Relaxed surfaces of Ni5Pt3 (P3m1)

Miller indices refer to the conventional cell with roughly a = 5.2 Å, c = 12.8 Å. A slab's termination, or an adsorbate's site, needn't be the most stable one. Unless it was free, the lattice is the bulk crystal's, which may come from another functional.

A (0001) slab with F added as an adsorbate (FNi15Pt9, net moment 17 μB), relaxed in r2SCAN with the first 16 atoms held:
25
Lattice="5.2539 0 0 -2.6269 4.55 0 0 0 24.6318" pbc="T T F"
Pt 1.322 0.763 5.884
Pt 3.932 0.763 5.884
Ni 0 3.033 5.944
Pt 2.627 3.023 5.884
Ni -1.268 2.301 8.037
Ni 1.268 2.301 8.037
Ni 0 4.497 8.037
Pt 0 0 8.117
Ni 0 1.534 10.092
Pt 2.627 1.517 10.095
Ni -1.299 3.783 10.092
Ni 1.299 3.783 10.092
Ni 1.285 0.742 12.159
Ni 3.969 0.742 12.159
Pt 0 3.033 12.157
Ni 2.627 3.066 12.159
Ni 2.626 4.549 14.122
Ni 2.626 0.075 14.17
Ni 1.378 2.237 14.17
Ni 3.874 2.237 14.171
Pt -0.002 1.515 16.203
Pt -1.316 3.791 16.203
Pt 1.312 3.791 16.203
Ni 2.625 1.515 16.289
F 2.605 1.504 18.094

A (0001) slab with F added as an adsorbate (FNi15Pt9, net moment 17.2 μB), relaxed in r2SCAN with the first 16 atoms held:
25
Lattice="5.2539 0 0 -2.6269 4.55 0 0 0 24.6318" pbc="T T F"
Pt 0 1.516 5.92
Ni 2.627 1.517 5.93
Pt -1.314 3.792 5.92
Pt 1.314 3.792 5.92
Ni 0 0 8.011
Ni 2.627 0.068 7.983
Ni 1.372 2.241 7.983
Ni 3.882 2.241 7.983
Ni 1.285 0.742 9.973
Ni 3.969 0.742 9.973
Pt 0 3.033 9.975
Ni 2.627 3.066 9.973
Ni 0 1.534 12.04
Pt 2.627 1.517 12.037
Ni -1.299 3.783 12.04
Ni 1.299 3.783 12.04
Pt 2.628 4.548 14
Ni -1.265 2.3 14.133
Ni 1.266 2.3 14.135
Ni 0.001 4.492 14.132
Pt 1.323 0.76 16.238
Pt 3.934 0.76 16.239
Pt 2.629 3.02 16.239
Ni 0.001 3.031 16.284
F -0.014 3.056 18.09
